Relaxed surfaces of Na2Zn2S3 (C2/c)

Miller indices refer to the conventional cell with roughly a = 14.5 Å, b = 13.0 Å, c = 6.6 Å, beta = 116.7°. A slab's termination, or an adsorbate's site, needn't be the most stable one. Unless it was free, the lattice is the bulk crystal's, which may come from another functional.

A (20-1) slab (16 Na, 24 S and 16 Zn atoms), relaxed in r2SCAN+rVV10:
56
Lattice="9.792 0 0 -1.1352 9.726 0 0 0 25.6524" pbc="T T F"
Na 7.218 9.597 7.328
S -0.108 2.179 7.937
Zn 2.067 2.751 8.115
S 2.699 4.96 8.247
S 5.185 7.957 8.2
Na -0.298 5.034 8.271
Zn 4.849 5.712 8.305
Na 2.274 7.921 8.301
S -0.608 7.936 8.468
S 3.243 0.91 8.572
S 6.752 4.766 8.95
Zn 0.991 0.422 9.154
Zn 7.251 7.028 9.326
Na 5.002 2.753 9.497
Na 8.346 2.746 10.3
Zn 4.946 8.435 10.503
Zn 2.477 5.16 10.652
S 6.449 0.934 10.953
S 0.241 4.691 11.148
S 2.919 7.423 11.176
Na 3.577 0.603 11.33
Na -0.036 7.535 11.304
S 0.651 0.715 11.5
S 6.911 7.516 11.582
S 3.575 3.477 11.804
Zn 8.244 0.069 12.131
Zn 1.394 2.819 12.211
Na 5.299 5.497 12.341
Na 5.634 2.203 13.311
Zn -0.252 4.88 13.441
Zn 2.689 7.631 13.521
S 7.358 4.223 13.849
S 4.022 0.184 14.071
S 0.49 6.985 14.153
Na 1.178 0.165 14.348
Na 7.356 7.097 14.323
S 8.014 0.277 14.476
S 0.9 3.009 14.504
S 4.484 6.765 14.699
Zn 8.457 2.54 15
Zn 4.853 8.991 15.15
Na 2.587 4.953 15.353
Na 5.932 4.947 16.156
Zn 3.683 0.671 16.327
Zn 0.15 7.278 16.498
S 4.181 2.934 16.702
S 7.691 6.79 17.08
S 0.614 9.49 17.184
Zn 6.084 1.988 17.347
Na 1.439 2.666 17.382
S 8.234 2.74 17.405
Na 7.524 9.504 17.351
Zn 8.866 4.948 17.537
S 4.613 9.469 17.453
S 1.25 5.521 17.716
Na 2.58 7.829 18.325

A (010) slab (16 Na, 24 S and 16 Zn atoms), relaxed in r2SCAN+rVV10:
56
Lattice="6.6196 0 0 -0.1158 12.9859 0 0 0 26.0338" pbc="T T F"
Na 4.965 0 7.538
S 0.378 2.133 7.464
Na 6.113 4.976 7.516
Na 3.7 8.01 7.516
S 2.816 10.852 7.464
Zn 2.34 3.046 7.954
S 3.155 5.137 7.956
S 0.039 7.849 7.956
Zn 0.854 9.94 7.954
Na 1.655 0 9.167
S 3.793 1.833 9.291
S 6.021 11.153 9.291
Zn 6.098 2.405 9.567
Zn 3.716 10.581 9.567
Na 1.597 6.493 9.91
Zn 3.879 4.235 9.987
Zn 5.935 8.751 9.987
S 6.118 4.756 10.256
S 3.695 8.23 10.256
S 0.313 1.462 11.491
S 2.881 11.524 11.491
Na 3.106 1.331 11.872
Na 0.088 11.655 11.872
S 2.786 4.515 12.029
S 0.408 8.471 12.029
Zn 0.57 3.693 12.058
Zn 2.624 9.293 12.058
Na 4.907 6.493 12.199
Na 1.597 6.493 13.835
Zn 3.88 3.693 13.976
S 6.096 4.515 14.005
S 3.718 8.471 14.005
Zn 5.934 9.293 13.976
Na 6.415 1.331 14.162
Na 3.398 11.655 14.162
S 3.623 1.462 14.543
S 6.19 11.524 14.543
S 2.809 4.756 15.778
S 0.385 8.23 15.778
Zn 0.569 4.235 16.046
Zn 2.625 8.751 16.046
Na 4.907 6.493 16.124
Zn 2.788 2.405 16.466
Zn 0.406 10.581 16.466
S 0.483 1.833 16.743
S 2.711 11.153 16.743
Na 4.965 0 16.867
Zn 5.65 3.046 18.08
S 6.464 5.137 18.077
S 3.349 7.849 18.077
Zn 4.163 9.94 18.08
Na 1.655 0 18.496
Na 2.804 4.976 18.518
Na 0.39 8.01 18.518
S 3.687 2.133 18.57
S 6.126 10.852 18.57

A (100) slab (16 Na, 24 S and 16 Zn atoms), relaxed in r2SCAN+rVV10 with the first 20 atoms held:
56
Lattice="6.6196 0 0 0 13.0205 0 0 0 27.8059" pbc="T T F"
S 6.053 5.542 11.932
S 2.744 7.478 11.932
S 2.726 3.699 12.123
S 6.036 9.322 12.123
S 6.215 1.54 12.437
S 2.906 11.481 12.437
Na 3.426 1.117 12.567
Na 0.117 11.904 12.567
Na 4.907 3.666 13.903
Na 1.597 5.607 13.903
Na 4.907 7.414 13.903
Na 1.597 9.355 13.903
Na 6.387 1.117 15.239
Na 3.077 11.904 15.239
S 3.598 1.54 15.368
S 0.288 11.481 15.368
S 0.468 3.699 15.683
S 3.777 9.322 15.683
S 3.76 5.542 15.874
S 0.45 7.478 15.874
Na 4.893 2.726 7.729
Na 1.583 10.295 7.729
S 3.671 4.944 8.828
S 0.361 8.077 8.828
Na 6.403 5.447 8.994
Na 3.094 7.574 8.994
S 0.521 2.852 9.179
S 3.831 10.169 9.179
S 3.811 0.967 9.439
S 0.501 12.053 9.439
Zn 2.759 2.993 9.811
Zn 6.069 10.028 9.811
Zn 6.03 0.978 10.174
Zn 2.72 12.043 10.174
Zn 3.838 5.471 11.117
Zn 0.528 7.549 11.117
Zn 0.455 3.459 11.516
Zn 3.765 9.561 11.516
Zn 2.712 3.486 16.271
Zn 6.022 9.535 16.271
Zn 5.987 5.531 16.728
Zn 2.678 7.49 16.728
Zn 3.769 1.047 17.604
Zn 0.459 11.973 17.604
Zn 0.385 3.117 18.04
Zn 3.695 9.904 18.04
S 6.006 0.967 18.391
S 2.696 12.053 18.391
S 2.682 2.866 18.637
S 5.992 10.155 18.637
S 6.22 5.039 18.971
Na 3.549 5.373 19.018
Na 0.239 7.647 19.018
S 2.91 7.981 18.971
Na 1.537 0.925 19.954
Na 4.847 12.095 19.954

A (11-1) slab (16 Na, 24 S and 16 Zn atoms), relaxed in r2SCAN+rVV10:
56
Lattice="9.7528 0 0 -1.146 9.7247 0 0 0 27.3435" pbc="T T F"
Na 6.023 5.923 7.215
S 7.808 8.002 7.75
Na 8.464 1.217 8.043
S 7.815 3.993 8.024
Zn 8.746 6.022 8.29
S 4.589 6.528 9.394
Na 0.068 8.724 9.627
S 0.951 1.86 9.732
Na 2.881 4.176 9.669
S 0.745 5.87 9.706
Zn 6.491 8.009 9.672
S 6.481 0.363 9.83
Zn 9.304 3.692 9.828
Zn 3.693 8.444 10.029
Na 5.944 5.142 11.26
S 2.128 9.13 11.486
Zn 2.296 1.665 11.61
S 7.847 7.827 11.621
Na 8.654 1.036 11.716
S 4.241 2.927 11.695
Zn -0.431 5.976 11.733
Zn 5.253 0.888 11.783
S 8.201 3.828 11.908
S 1.054 5.811 13.489
Na 3.255 7.593 13.486
Na 0.183 8.557 13.522
Zn 6.513 7.925 13.569
S 6.491 0.295 13.685
S 1.054 1.737 13.658
Na 6.216 3.2 13.822
Zn -0.113 3.832 13.775
Na 3.145 4.164 13.857
S 5.345 5.946 13.854
S 7.952 7.929 15.435
Na 8.645 0.996 15.628
Zn 2.292 1.145 15.56
Zn 6.83 5.781 15.61
S 2.159 8.83 15.648
Zn 5.249 0.367 15.733
S 8.305 3.93 15.723
S 4.272 2.627 15.858
Na 0.456 6.615 16.084
Zn 2.707 3.313 17.315
S 1.064 1.67 17.514
Zn 6.848 8.065 17.515
S 6.595 0.172 17.612
S 5.654 5.887 17.637
Na 6.332 3.033 17.717
Zn -0.091 3.748 17.672
Na 3.519 7.581 17.675
S 1.811 5.229 17.949
Zn 7.407 5.735 19.054
Na 8.835 0.816 19.301
S 8.338 7.764 19.319
S 8.344 3.755 19.593
Na 0.376 5.834 20.129
